Relaxed surfaces of SrCa3Sn2Pb2Po6Te2 (Fmmm)

Miller indices refer to the conventional cell with roughly a = 13.1 Å, b = 13.1 Å, c = 13.1 Å. A slab's termination, or an adsorbate's site, needn't be the most stable one. Unless it was free, the lattice is the bulk crystal's, which may come from another functional.

A (100) slab (6 Ca, 4 Pb, 12 Po, 4 Sn, 2 Sr and 4 Te atoms), relaxed in r2SCAN with the first 16 atoms held:
32
Lattice="9.2956 0 0 0.0091 9.2956 0 0 0 25.3512" pbc="T T F"
Sr 0 0 11.058
Ca 4.648 0 11.058
Po 2.368 2.366 11.058
Te 6.933 2.364 11.058
Ca 0.005 4.648 11.058
Ca 4.652 4.648 11.058
Te 2.371 6.931 11.058
Po 6.937 6.93 11.058
Po 4.652 4.648 14.293
Po 0 0 14.416
Po 4.648 0 14.355
Sn 2.326 2.324 14.355
Pb 6.974 2.324 14.355
Po 0.005 4.648 14.355
Pb 2.331 6.972 14.355
Sn 6.979 6.972 14.355
Po 0 0 7.679
Po 4.648 0 7.822
Po 0.005 4.648 7.822
Po 4.652 4.648 7.783
Sn 2.327 2.325 7.986
Pb 6.972 2.326 7.979
Pb 2.333 6.97 7.979
Sn 6.978 6.971 7.986
Ca 0 0 17.53
Ca 4.648 0 17.481
Ca 0.005 4.648 17.481
Sr 4.652 4.648 17.579
Po 2.282 2.28 17.685
Te 7.017 2.281 17.669
Te 2.288 7.015 17.669
Po 7.023 7.016 17.685

A (100) slab (6 Ca, 4 Pb, 12 Po, 4 Sn, 2 Sr and 4 Te atoms), relaxed in r2SCAN with the first 8 atoms held:
32
Lattice="9.2956 0 0 0.0091 9.2956 0 0 0 28.5861" pbc="T T F"
Po 0 0 14.231
Po 4.648 0 14.293
Sn 2.326 2.324 14.293
Pb 6.974 2.324 14.293
Po 0.005 4.648 14.293
Pb 2.331 6.972 14.293
Sn 6.979 6.972 14.293
Po 4.652 4.648 14.355
Po 9.265 0.296 7.732
Pb 2.326 7.581 7.715
Sn 6.99 7.632 7.682
Po 4.683 0.289 7.79
Po 7.035 6.91 10.715
Te 2.278 6.904 10.756
Ca 9.286 9.256 10.912
Sr 4.661 4.543 11.039
Ca 4.686 9.256 10.954
Ca 9.291 4.531 11.147
Po 2.282 2.235 11.178
Te 7.026 2.262 11.161
Te 2.383 6.909 17.425
Po 6.934 6.883 17.408
Ca 4.648 9.178 17.439
Sr 0.017 9.191 17.547
Ca 0.034 4.608 17.632
Ca 4.634 4.608 17.674
Te 6.921 2.256 17.831
Po 2.383 2.262 17.871
Po 0.039 4.937 20.796
Pb 6.969 2.933 20.871
Sn 2.337 2.984 20.904
Po 4.622 4.944 20.854

A (001) slab (6 Ca, 4 Pb, 12 Po, 4 Sn, 2 Sr and 4 Te atoms), relaxed in r2SCAN with the first 16 atoms held:
32
Lattice="9.3076 0 0 0.0329 9.3075 0 0 0 25.3233" pbc="T T F"
Sr 0 0 11.047
Pb 4.654 0 11.047
Po 2.379 2.37 11.047
Te 6.948 2.368 11.047
Pb 0.016 4.654 11.047
Ca 4.67 4.654 11.047
Te 2.392 6.94 11.047
Po 6.962 6.937 11.047
Po 4.654 0 14.335
Sn 2.335 2.327 14.335
Ca 6.989 2.327 14.335
Po 0.016 4.654 14.335
Po 4.67 4.654 14.276
Ca 2.352 6.981 14.335
Sn 7.005 6.981 14.335
Po 0 0 14.394
Po 0 0 7.643
Po 4.67 4.654 7.745
Po 4.654 0 7.808
Po 0.016 4.654 7.808
Sn 2.336 2.328 7.999
Ca 6.984 2.332 7.969
Ca 2.357 6.976 7.969
Sn 7.005 6.98 7.999
Pb 4.654 0 17.433
Pb 0.016 4.654 17.433
Ca 0 0 17.5
Te 7.034 2.282 17.541
Te 2.306 7.026 17.541
Po 2.289 2.281 17.555
Sr 4.67 4.654 17.567
Po 7.051 7.026 17.555

A (010) slab (6 Ca, 4 Pb, 12 Po, 4 Sn, 2 Sr and 4 Te atoms), relaxed in r2SCAN with the first 16 atoms held:
32
Lattice="9.3121 0 0 -0.0238 9.3121 0 0 0 25.312" pbc="T T F"
Sr 0 0 11.042
Sn 4.656 0 11.042
Po 2.364 2.37 11.042
Po 6.934 2.372 11.042
Sn -0.012 4.656 11.042
Ca 4.644 4.656 11.042
Po 2.354 6.941 11.042
Po 6.925 6.942 11.042
Po 4.656 0 14.327
Ca 2.322 2.328 14.327
Pb 6.978 2.328 14.327
Po -0.012 4.656 14.327
Te 4.644 4.656 14.27
Pb 2.31 6.984 14.327
Ca 6.966 6.984 14.327
Te 0 0 14.385
Te 0 0 7.709
Po 4.656 0 7.849
Po -0.012 4.656 7.849
Te 4.644 4.656 7.813
Ca 2.328 2.334 7.907
Pb 6.977 2.329 7.932
Pb 2.311 6.983 7.932
Ca 6.96 6.978 7.907
Ca 0 0 17.431
Sn 4.656 0 17.367
Sn -0.012 4.656 17.367
Sr 4.644 4.656 17.508
Po 2.276 2.282 17.603
Po 7.024 2.282 17.589
Po 2.264 7.03 17.589
Po 7.012 7.03 17.603

A (101) slab (9 Ca, 6 Pb, 18 Po, 6 Sn, 3 Sr and 6 Te atoms), relaxed in r2SCAN with the first 24 atoms held:
48
Lattice="9.3121 0 0 0 13.1396 0 0 0 29.4533" pbc="T T F"
Po 2.34 0 12.441
Po 6.911 0 12.443
Ca 2.298 3.285 12.4
Pb 6.954 3.285 12.4
Po 2.257 6.57 12.358
Po 6.998 6.57 12.356
Ca 2.298 9.855 12.4
Pb 6.954 9.855 12.4
Ca 4.62 0 14.728
Sn 9.276 0 14.728
Te 4.62 3.228 14.728
Po 9.276 3.285 14.728
Sr 4.62 6.57 14.728
Sn 9.276 6.57 14.728
Te 4.62 9.912 14.728
Po 9.276 9.855 14.728
Po 2.33 0 17.012
Po 6.901 0 17.014
Pb 2.286 3.285 17.056
Ca 6.942 3.285 17.056
Po 2.243 6.57 17.099
Po 6.984 6.57 17.097
Pb 2.286 9.855 17.056
Ca 6.942 9.855 17.056
Po 2.297 0 7.674
Po 2.17 6.57 7.721
Pb 2.224 3.283 8.126
Pb 2.224 9.857 8.126
Sn 4.209 0 9.985
Po 4.614 3.287 10.034
Sn 4.177 6.57 9.953
Po 4.614 9.853 10.034
Sr 9.293 0 10.081
Ca 0.047 6.57 10.124
Te 9.305 3.349 10.151
Te 9.305 9.79 10.151
Sr 9.245 0 19.332
Te 9.173 3.348 19.319
Ca 9.301 6.57 19.299
Te 9.173 9.791 19.319
Sn 4.22 0 19.427
Po 4.627 3.286 19.386
Sn 4.202 6.57 19.447
Po 4.627 9.854 19.386
Ca 2.176 3.294 21.232
Ca 2.176 9.845 21.232
Po 2.125 6.57 21.734
Po 2.225 0 21.787
